Relaxed structures: I4/mmm WSi2(110) on I4/mcm Zr2Ni(110)

4 cells of WSi2(110) on 3 of Zr2Ni(110), with [1-1-1] along [1-13]; the film is strained by +0.7% and +0.7% in the plane and +0.0% along its normal. The learned potential PET-MAD placed the film on the substrate, for up to three pairs of terminations. DFT then relaxed up to 6 Å on each side of the interface, with the rest of the substrate held and the rest of the film rigid, and the same atoms of each slab alone.

The interface (18 Ni, 48 Si, 24 W and 36 Zr atoms), relaxed in r2SCAN+rVV10:
126
Lattice="7.8525 4.5614 0 -7.8525 4.5614 0 0 0 40.32" pbc="T T F"
Zr -0.002 2.284 7.369
Zr -2.62 6.846 7.369
Zr 2.615 6.846 7.369
Ni -6.547 4.563 8.008
Ni -3.932 4.565 8.009
Ni -1.312 4.563 8.008
Ni 1.303 4.565 8.009
Ni 3.923 4.563 8.008
Ni 6.538 4.565 8.009
Zr -2.619 2.281 8.844
Zr 2.616 2.281 8.844
Zr -0.002 6.843 8.844
Zr -0.005 0.789 10.26
Zr -5.242 3.772 10.263
Zr -0.006 3.772 10.263
Zr 5.229 3.772 10.263
Zr -2.623 5.351 10.26
Zr 2.612 5.351 10.26
Zr -2.618 2.283 11.791
Zr 2.617 2.283 11.791
Zr -0.001 6.844 11.791
Ni -6.544 4.561 12.586
Ni -3.926 4.561 12.586
Ni -1.309 4.561 12.586
Ni 1.309 4.561 12.586
Ni 3.926 4.561 12.586
Ni 6.544 4.561 12.586
Zr 0 2.281 13.37
Zr -2.617 6.842 13.37
Zr 2.618 6.842 13.37
Zr -2.623 3.769 14.859
Zr 2.623 3.768 14.861
Zr 0 5.345 14.859
Zr -5.23 5.357 14.861
Zr 5.229 5.357 14.86
Zr 0 8.342 14.859
Zr -0.004 2.285 16.341
Zr -2.603 6.845 16.405
Zr 2.598 6.846 16.406
Ni -6.548 4.564 17.141
Ni -1.312 4.572 17.14
Ni 1.304 4.57 17.141
Ni 6.541 4.561 17.139
Ni -3.93 4.566 17.182
Ni 3.922 4.567 17.182
Zr -2.639 2.289 18.011
Zr 2.629 2.288 18.012
Zr -0.005 6.85 18.09
Zr -0.009 0.805 19.273
Zr -0.009 3.774 19.274
Zr -5.282 3.765 19.392
Zr 5.268 3.764 19.392
Zr -2.585 5.376 19.392
Zr 2.571 5.375 19.392
Si -2.656 2.29 21.427
Si 2.643 2.29 21.432
W -0.007 6.851 21.475
Si -1.294 4.515 21.653
Si 1.28 4.515 21.652
Si -6.573 4.626 21.652
Si 6.558 4.626 21.652
Si -2.638 6.851 21.68
Si 2.624 6.851 21.68
W -0.006 2.29 21.774
W -3.933 4.571 21.763
W 3.919 4.571 21.763
Si -1.285 6.851 23.822
Si 1.272 6.851 23.821
W -0.007 0.009 23.91
Si -1.341 2.29 23.917
Si 1.327 2.29 23.917
Si -5.237 4.58 23.917
Si -2.63 4.561 23.918
W -0.007 4.57 23.91
Si 2.616 4.561 23.917
Si 5.223 4.58 23.917
W -3.909 6.851 23.926
W 3.895 6.851 23.926
Si -2.632 6.852 26.141
Si 2.617 6.851 26.14
Si -2.638 2.29 26.186
W -0.007 2.29 26.165
Si 2.624 2.29 26.186
Si -6.563 4.567 26.171
W -3.933 4.571 26.178
Si -1.304 4.574 26.171
Si 1.29 4.574 26.171
W 3.919 4.571 26.178
Si 6.549 4.567 26.171
W -0.007 6.851 26.16
W -0.007 0.01 28.425
W -3.933 2.291 28.425
Si -1.304 2.289 28.425
Si 1.29 2.29 28.426
W 3.919 2.291 28.425
Si -5.23 4.57 28.425
Si -2.637 4.57 28.426
W -0.007 4.571 28.425
Si 2.622 4.57 28.425
Si 5.216 4.57 28.426
Si -1.304 6.851 28.425
Si 1.29 6.851 28.426
W -0.008 2.293 30.625
W -3.934 4.574 30.625
W 3.918 4.574 30.625
W -0.008 6.855 30.625
Si -2.628 2.292 30.696
Si 2.612 2.292 30.698
Si -6.555 4.572 30.696
Si -1.314 4.573 30.698
Si 1.298 4.572 30.696
Si 6.539 4.573 30.698
Si -2.628 6.853 30.696
Si 2.612 6.854 30.698
W -0.007 0.011 32.815
W -3.933 2.292 32.815
W 3.919 2.292 32.815
W -0.007 4.572 32.815
Si -1.289 2.293 32.968
Si 1.268 2.29 32.965
Si -5.215 4.574 32.968
Si -2.658 4.571 32.965
Si 2.637 4.574 32.968
Si 5.194 4.571 32.965
Si -1.289 6.854 32.968
Si 1.268 6.852 32.965

The strained slab of I4/mmm WSi2(110) alone (48 Si and 24 W atoms), relaxed in r2SCAN+rVV10:
72
Lattice="7.8525 4.5614 0 -7.8525 4.5614 0 0 0 25.6" pbc="T T F"
Si -2.638 2.292 7.114
Si 2.615 2.294 7.114
Si -6.564 4.573 7.114
Si -1.311 4.575 7.114
Si 1.289 4.573 7.114
Si 6.542 4.575 7.114
Si -2.638 6.854 7.114
Si 2.615 6.856 7.114
W -0.011 2.293 7.257
W -3.937 4.574 7.257
W 3.915 4.574 7.257
W -0.011 6.854 7.257
W -0.011 0.012 9.428
W -3.937 2.293 9.428
Si -1.306 2.293 9.383
Si 1.283 2.293 9.383
W 3.915 2.293 9.428
Si -5.232 4.574 9.383
Si -2.643 4.574 9.383
W -0.011 4.573 9.428
Si 2.62 4.574 9.383
Si 5.21 4.574 9.383
Si -1.306 6.854 9.383
Si 1.283 6.854 9.383
Si -2.635 2.293 11.661
W -0.011 2.292 11.67
Si 2.613 2.293 11.661
Si -6.562 4.573 11.661
W -3.938 4.574 11.67
Si -1.313 4.573 11.661
Si 1.291 4.573 11.661
W 3.915 4.574 11.67
Si 6.539 4.573 11.661
Si -2.635 6.854 11.661
W -0.011 6.854 11.67
Si 2.613 6.854 11.661
W -0.011 0.012 13.922
W -3.937 2.292 13.922
Si -1.308 2.291 13.922
Si 1.285 2.291 13.923
W 3.915 2.292 13.922
Si -5.234 4.572 13.922
Si -2.641 4.572 13.923
W -0.011 4.573 13.922
Si 2.618 4.572 13.922
Si 5.212 4.572 13.923
Si -1.308 6.852 13.922
Si 1.285 6.853 13.923
W -0.012 2.295 16.122
W -3.938 4.575 16.122
W 3.914 4.575 16.122
W -0.012 6.856 16.122
Si -2.632 2.293 16.193
Si 2.608 2.294 16.195
Si -6.559 4.574 16.193
Si -1.318 4.574 16.195
Si 1.294 4.574 16.193
Si 6.535 4.574 16.195
Si -2.632 6.855 16.193
Si 2.608 6.855 16.195
W -0.011 0.012 18.312
W -3.937 2.293 18.312
W 3.915 2.293 18.312
W -0.011 4.574 18.312
Si -1.293 2.295 18.465
Si 1.264 2.292 18.462
Si -5.22 4.575 18.465
Si -2.662 4.573 18.462
Si 2.633 4.575 18.465
Si 5.19 4.573 18.462
Si -1.293 6.856 18.465
Si 1.264 6.853 18.462

The interface (18 Ni, 48 Si, 24 W and 36 Zr atoms), relaxed in r2SCAN+rVV10:
126
Lattice="7.8525 4.5614 0 -7.8525 4.5614 0 0 0 38.4" pbc="T T F"
Zr -0.002 0.874 6.706
Zr -5.235 3.708 6.727
Zr 0 3.708 6.727
Zr 5.235 3.708 6.727
Zr -2.619 5.435 6.706
Zr 2.616 5.435 6.706
Zr -2.619 2.288 7.877
Zr 2.616 2.288 7.877
Zr -0.001 6.85 7.877
Ni -6.546 4.569 8.822
Ni -3.925 4.568 8.823
Ni -1.311 4.569 8.822
Ni 1.31 4.568 8.823
Ni 3.924 4.569 8.822
Ni 6.545 4.568 8.823
Zr -0.002 2.284 9.597
Zr -2.62 6.845 9.597
Zr 2.615 6.845 9.597
Zr -2.62 3.777 11.103
Zr 2.615 3.777 11.103
Zr -5.238 5.346 11.103
Zr -0.003 5.346 11.103
Zr 5.232 5.346 11.103
Zr -0.002 8.338 11.103
Zr 0 2.281 12.619
Zr -2.617 6.842 12.619
Zr 2.618 6.842 12.619
Ni -6.544 4.561 13.403
Ni -3.926 4.561 13.403
Ni -1.309 4.561 13.403
Ni 1.309 4.561 13.403
Ni 3.926 4.561 13.403
Ni 6.544 4.561 13.403
Zr -2.622 2.292 14.168
Zr 2.619 2.291 14.22
Zr 0.005 6.852 14.165
Zr -5.232 3.821 15.65
Zr 0.007 0.77 15.712
Zr -0.015 3.854 15.665
Zr 5.26 3.856 15.666
Zr -2.617 5.331 15.71
Zr 2.619 5.3 15.668
Zr 2.632 2.192 17.241
Zr -2.527 2.313 17.181
Zr -0.056 6.876 17.181
Zr 2.637 6.913 18.224
Zr 0.103 2.393 18.35
Ni -6.591 4.518 18.317
Ni -3.847 4.518 18.324
Ni 1.365 4.634 18.251
Ni 3.898 4.63 18.252
Ni -1.3 4.657 18.309
Ni 6.565 4.662 18.315
Zr -2.68 6.951 18.347
Si 0.024 5.386 20.145
Si 5.232 5.383 20.152
Si -0.027 0.683 20.429
Si -2.57 5.246 20.431
W -5.226 5.44 20.434
Si -3.877 3.115 20.457
Si 1.367 3.189 20.509
Si 3.886 3.188 20.498
Si 1.279 7.677 20.451
W -1.315 3.032 20.585
W 2.627 5.443 20.559
W -1.283 7.594 20.589
W -1.289 0.81 22.746
Si 1.332 0.827 22.671
W -5.225 3.113 22.724
Si -2.599 3.093 22.736
Si 0.002 3.106 22.723
W 2.627 3.114 22.747
Si 5.251 3.106 22.723
Si -3.93 5.389 22.67
W -1.309 5.371 22.747
Si 1.303 5.389 22.714
Si 3.952 5.389 22.714
Si 0.002 7.654 22.737
Si 0.003 0.83 24.962
Si -3.929 3.11 24.984
W -1.3 3.108 24.996
Si 1.328 3.11 24.988
Si 3.926 3.11 24.989
W -5.225 5.391 24.983
Si -2.601 5.392 24.962
Si -0.004 5.39 24.986
W 2.627 5.395 24.985
Si 5.258 5.39 24.986
W -1.298 7.67 24.996
Si 1.331 7.671 24.985
W -1.299 0.833 27.242
Si 1.331 0.832 27.242
W -5.225 3.114 27.242
Si -2.596 3.112 27.242
Si -0.002 3.112 27.243
W 2.627 3.114 27.242
Si 5.257 3.112 27.242
Si -3.929 5.393 27.243
W -1.299 5.394 27.242
Si 1.331 5.393 27.242
Si 3.924 5.393 27.243
Si -0.002 7.674 27.243
W -1.3 3.116 29.442
W -5.226 5.397 29.442
W 2.627 5.397 29.442
W -1.3 7.677 29.442
Si 0.006 0.834 29.513
Si -3.92 3.115 29.513
Si 1.321 3.115 29.515
Si 3.932 3.115 29.513
Si -2.606 5.396 29.515
Si 0.006 5.395 29.513
Si 5.247 5.396 29.515
Si 1.321 7.676 29.515
W -1.299 0.834 31.632
W -5.225 3.114 31.632
W 2.627 3.114 31.632
W -1.299 5.395 31.632
Si 1.345 0.835 31.785
Si -2.581 3.116 31.785
Si -0.024 3.113 31.782
Si 5.271 3.116 31.785
Si -3.95 5.394 31.782
Si 1.345 5.396 31.785
Si 3.903 5.394 31.782
Si -0.024 7.675 31.782
